Relaxed structures: bilayer AgBiP2S6

The layers stand free in vacuum.

One layer alone (2 Ag, 2 Bi, 4 P and 12 S atoms), relaxed in r2SCAN+rVV10:
20
Lattice="6.4334 -0.0035 0 -5.576 11.7015 0 0 0 25.92" pbc="T T F"
S -3.15 11.678 13.847
S 2.047 7.953 14.414
S -0.084 10.471 14.449
S 5.074 2.084 14.48
S 2.078 4.132 14.5
S -0.916 5.499 14.561
P 4.13 0.245 14.81
Ag 1.008 1.55 15.222
Bi -1.695 8.361 15.555
P 0.733 5.098 15.707
P 1.638 7.081 16.155
Bi 4.065 3.817 16.309
Ag -5.062 10.642 16.628
P 3.821 0.231 17.052
S -3.145 6.682 17.3
S 2.458 1.707 17.412
S 0.326 4.225 17.447
S 0.295 8.047 17.362
S -2.703 10.095 17.382
S 5.524 0.498 18.015
